Relaxed structures: F-43m InSb(100) on P21/c HfO2(11-1)

4 cells of InSb(100) on 2 of HfO2(11-1), with [010] along [101]; the film is strained by +3.0% and −0.6% in the plane and −1.2% along its normal. The learned potential PET-MAD placed the film on the substrate, for up to three pairs of terminations. DFT then relaxed up to 6 Å on each side of the interface, with the rest of the substrate held and the rest of the film rigid, and the same atoms of each slab alone.

The strained slab of F-43m InSb(100) alone (28 In and 28 Sb atoms), relaxed in r2SCAN+rVV10:
56
Lattice="6.7011 0 0 -0.268 13.0119 0 0 0 33.6" pbc="T T F"
In 0.708 4.117 6.931
In 0.575 10.623 6.931
Sb 2.648 2.252 7.018
Sb 5.468 5.982 7.018
Sb 2.514 8.757 7.018
Sb 5.334 12.489 7.019
In 4.057 4.118 8.742
In 3.923 10.624 8.742
In 0.775 0.865 8.759
In 0.64 7.37 8.759
Sb 5.766 2.498 10.361
Sb 2.349 5.74 10.361
Sb 5.633 9.004 10.361
Sb 2.216 12.246 10.361
In 4.126 0.866 11.984
In 0.708 4.119 11.984
In 3.992 7.372 11.984
In 0.574 10.625 11.984
Sb 2.417 2.494 13.574
Sb 5.7 5.747 13.574
Sb 2.283 9 13.574
Sb 5.566 12.253 13.574
In 0.775 0.866 15.207
In 4.059 4.119 15.207
In 0.641 7.372 15.207
In 3.925 10.625 15.207
Sb 5.767 2.494 16.797
Sb 2.35 5.747 16.797
Sb 5.633 9 16.797
Sb 2.216 12.253 16.797
In 4.126 0.866 18.43
In 0.708 4.119 18.43
In 3.992 7.372 18.43
In 0.574 10.625 18.43
Sb 2.417 2.494 20.021
Sb 5.7 5.747 20.021
Sb 2.283 9 20.021
Sb 5.566 12.253 20.021
In 0.775 0.866 21.653
In 4.059 4.119 21.653
In 0.641 7.372 21.653
In 3.925 10.625 21.653
Sb 5.778 2.482 23.225
Sb 2.343 5.76 23.225
Sb 5.644 8.988 23.225
Sb 2.209 12.266 23.225
In 4.129 0.868 24.89
In 0.708 4.124 24.881
In 3.995 7.374 24.89
In 0.574 10.63 24.881
In 0.788 0.878 26.525
Sb 2.688 2.78 26.539
Sb 5.449 5.484 26.545
In 0.654 7.384 26.525
Sb 2.554 9.286 26.539
Sb 5.315 11.99 26.545

The interface (48 Hf, 28 In, 96 O and 28 Sb atoms), relaxed in r2SCAN+rVV10:
200
Lattice="6.7011 0 0 -0.268 13.0119 0 0 0 56" pbc="T T F"
O 4.355 2.137 7.177
O 0.871 8.643 7.177
O 1.393 1.304 7.623
O 4.61 7.81 7.623
O 6.086 4.485 7.722
O 2.601 10.991 7.722
O 5.948 0.157 8.127
Hf 6.097 2.254 8.072
O 2.463 6.662 8.127
Hf 2.613 8.76 8.072
O 3.078 4.288 8.285
Hf 4.458 5.872 8.346
O 6.294 10.794 8.285
Hf 0.974 12.378 8.346
Hf 2.988 2.244 8.608
Hf 1.156 5.16 8.633
Hf 6.205 8.75 8.608
Hf 4.373 11.666 8.633
O 3.2 0.106 9.131
O 6.416 6.612 9.131
O 1.008 3.191 9.335
O 4.224 9.697 9.335
O 4.912 2.403 9.667
O 1.428 8.909 9.667
O 4.22 6.134 10.308
O 0.735 12.64 10.308
O 1.455 5.437 10.69
O 4.672 11.943 10.69
O 2.738 2.02 10.908
O 5.955 8.526 10.908
Hf 6.169 6.36 11.232
Hf 2.684 12.866 11.232
O 5.993 4.32 11.387
O 2.509 10.826 11.387
Hf 1.229 3.392 11.471
Hf 4.445 9.898 11.471
Hf 4.686 2.76 11.66
Hf 1.202 9.266 11.66
O 6.627 1.845 11.774
O 3.143 8.351 11.774
Hf 2.943 6.339 11.938
Hf 6.16 12.845 11.938
O 3.189 4.167 12.236
O 6.406 10.673 12.236
O 4.451 0.744 12.445
O 0.967 7.249 12.445
O 4.879 6.458 12.815
O 1.394 12.964 12.815
O 1.018 3.814 13.485
O 4.235 10.32 13.485
O 4.93 3.023 13.855
O 1.446 9.529 13.855
O 2.709 6.116 14.064
O 5.926 12.622 14.064
Hf 2.956 3.932 14.373
Hf 6.173 10.438 14.373
O 2.761 1.908 14.514
O 5.977 8.414 14.514
Hf 4.698 1.02 14.633
Hf 1.214 7.525 14.633
Hf 1.467 0.35 14.805
Hf 4.683 6.856 14.805
O -0.08 5.967 14.924
O 3.136 12.473 14.924
Hf 6.426 3.943 15.065
Hf 2.941 10.449 15.065
O -0.029 1.759 15.374
O 3.188 8.265 15.374
O 4.452 4.853 15.583
O 0.967 11.358 15.583
O 1.662 4.062 15.954
O 4.879 10.568 15.954
O 4.503 1.417 16.623
O 1.018 7.923 16.623
O 1.714 0.626 16.993
O 4.93 7.132 16.993
O 6.194 3.72 17.202
O 2.709 10.225 17.202
Hf 6.441 1.535 17.512
Hf 2.956 8.041 17.512
O 2.761 6.017 17.652
O 5.977 12.523 17.652
Hf 4.698 5.129 17.772
Hf 1.214 11.635 17.772
Hf 1.467 4.459 17.943
Hf 4.683 10.965 17.943
O 3.404 3.57 18.063
O -0.08 10.076 18.063
Hf 3.209 1.546 18.203
Hf 6.426 8.052 18.203
O -0.029 5.868 18.513
O 3.188 12.374 18.513
O 1.235 2.456 18.721
O 4.452 8.962 18.721
O 5.147 1.665 19.092
O 1.662 8.171 19.092
O 4.503 5.526 19.761
O 1.018 12.032 19.761
O 1.713 4.761 20.137
O 4.932 11.239 20.13
O 2.975 1.32 20.346
O 6.191 7.825 20.342
Hf 6.435 5.637 20.647
O 6.229 3.625 20.746
Hf 2.957 12.155 20.656
O 2.753 10.128 20.761
Hf 1.474 2.733 20.906
Hf 4.693 9.239 20.912
Hf 4.941 2.066 21.094
Hf 1.449 8.608 21.08
O 0.201 1.175 21.214
O 3.391 7.678 21.225
Hf 3.23 5.642 21.348
Hf 6.437 12.146 21.357
O 3.439 3.47 21.659
O -0.071 9.966 21.678
O 4.734 0.04 21.867
O 1.223 6.56 21.895
O 1.67 12.258 22.242
O 5.19 5.821 22.278
O 1.226 3.282 22.865
O 4.467 9.69 22.901
O 5.191 2.3 23.203
O 1.643 8.855 23.209
O 2.972 5.417 23.461
O 6.18 11.89 23.497
Hf 3.212 3.253 23.859
Hf 1.527 6.863 23.913
Hf 6.413 9.768 23.916
Hf 5.027 0.349 24.013
O 3.045 1.225 23.954
O 6.294 7.731 24.192
Hf 1.456 12.661 24.249
Hf 4.921 6.159 24.281
Hf 0.022 3.178 24.44
Hf 3.213 9.798 24.437
O 3.45 11.842 24.393
O 0.263 1.105 24.594
O 3.342 7.647 24.635
O 0.274 5.403 24.674
O 4.829 4.166 24.782
O 1.28 10.629 24.938
O 1.874 3.372 25.391
O 4.991 9.792 25.502
In 1.235 4.963 26.834
Sb 4.663 1.205 26.956
Sb 3.551 6.557 27.058
In 1.826 12.961 27.272
In 4.847 9.241 27.623
In 5.606 3.683 27.784
Sb 0.254 7.767 28.776
Sb 0.15 1.127 29.013
Sb 3.227 11.118 28.988
Sb 3.632 4.817 29.354
In 1.676 3.041 30.614
In 1.558 9.516 30.612
In 4.819 12.703 30.7
In 5.295 6.622 30.751
Sb 3.491 1.476 32.255
Sb 0.073 4.729 32.255
Sb 3.357 7.982 32.255
Sb -0.061 11.235 32.255
In 5.133 3.102 33.888
In 1.716 6.355 33.888
In 4.999 9.608 33.888
In 1.582 12.861 33.888
Sb 0.141 1.476 35.478
Sb 3.424 4.729 35.478
Sb 0.006 7.982 35.478
Sb 3.29 11.235 35.478
In 1.783 3.102 37.111
In 5.066 6.355 37.111
In 1.649 9.608 37.111
In 4.932 12.861 37.111
Sb 3.491 1.476 38.702
Sb 0.073 4.729 38.702
Sb 3.357 7.982 38.702
Sb -0.061 11.235 38.702
In 5.133 3.102 40.334
In 1.716 6.355 40.334
In 4.999 9.608 40.334
In 1.582 12.861 40.334
Sb 0.141 1.476 41.925
Sb 3.424 4.729 41.925
Sb 0.006 7.982 41.925
Sb 3.29 11.235 41.925
In 1.762 3.091 43.549
In 5.082 6.373 43.547
In 1.628 9.597 43.549
In 4.948 12.879 43.547
Sb 3.496 1.484 45.153
Sb 0.08 4.741 45.177
Sb 3.362 7.989 45.153
Sb -0.054 11.247 45.177
In 4.718 3.528 46.68
In 2.147 5.953 46.684
In 4.584 10.034 46.68
In 2.013 12.459 46.684
Sb 3.394 4.701 48.777
Sb 3.26 11.207 48.777

The strained slab of F-43m InSb(100) alone (28 In and 28 Sb atoms), relaxed in r2SCAN+rVV10:
56
Lattice="6.7011 0 0 -0.268 13.0119 0 0 0 36" pbc="T T F"
Sb 3.445 6.81 6.466
Sb 5.155 1.797 7.349
In 5.233 4.736 7.665
In 1.238 5.851 8.138
In 4.356 8.629 8.38
In 2.783 0.626 8.6
Sb 0.118 1.307 9.613
Sb 3.234 11.023 9.582
Sb 3.252 4.721 9.826
Sb -0.014 7.891 9.754
In 4.847 12.655 11.31
In 1.678 3.047 11.381
In 4.968 6.305 11.389
In 1.558 9.571 11.379
Sb 3.374 1.369 12.96
Sb -0.044 4.622 12.96
Sb 3.24 7.875 12.96
Sb -0.178 11.128 12.96
In 5.016 2.994 14.592
In 1.599 6.247 14.592
In 4.882 9.5 14.592
In 1.465 12.753 14.592
Sb 0.023 1.369 16.183
Sb 3.307 4.622 16.183
Sb -0.111 7.875 16.183
Sb 3.173 11.128 16.183
In 1.666 2.994 17.815
In 4.949 6.247 17.815
In 1.532 9.5 17.815
In 4.815 12.753 17.815
Sb 3.374 1.369 19.406
Sb -0.044 4.622 19.406
Sb 3.24 7.875 19.406
Sb -0.178 11.128 19.406
In 5.016 2.994 21.038
In 1.599 6.247 21.038
In 4.882 9.5 21.038
In 1.465 12.753 21.038
Sb 0.023 1.369 22.629
Sb 3.307 4.622 22.629
Sb -0.111 7.875 22.629
Sb 3.173 11.128 22.629
In 1.645 2.984 24.253
In 4.964 6.265 24.252
In 1.511 9.49 24.253
In 4.83 12.771 24.252
Sb 3.378 1.376 25.857
Sb -0.037 4.634 25.881
Sb 3.244 7.882 25.857
Sb -0.171 11.14 25.881
In 4.601 3.42 27.384
In 2.03 5.845 27.388
In 4.467 9.926 27.384
In 1.896 12.351 27.388
Sb 3.276 4.593 29.481
Sb 3.143 11.099 29.481
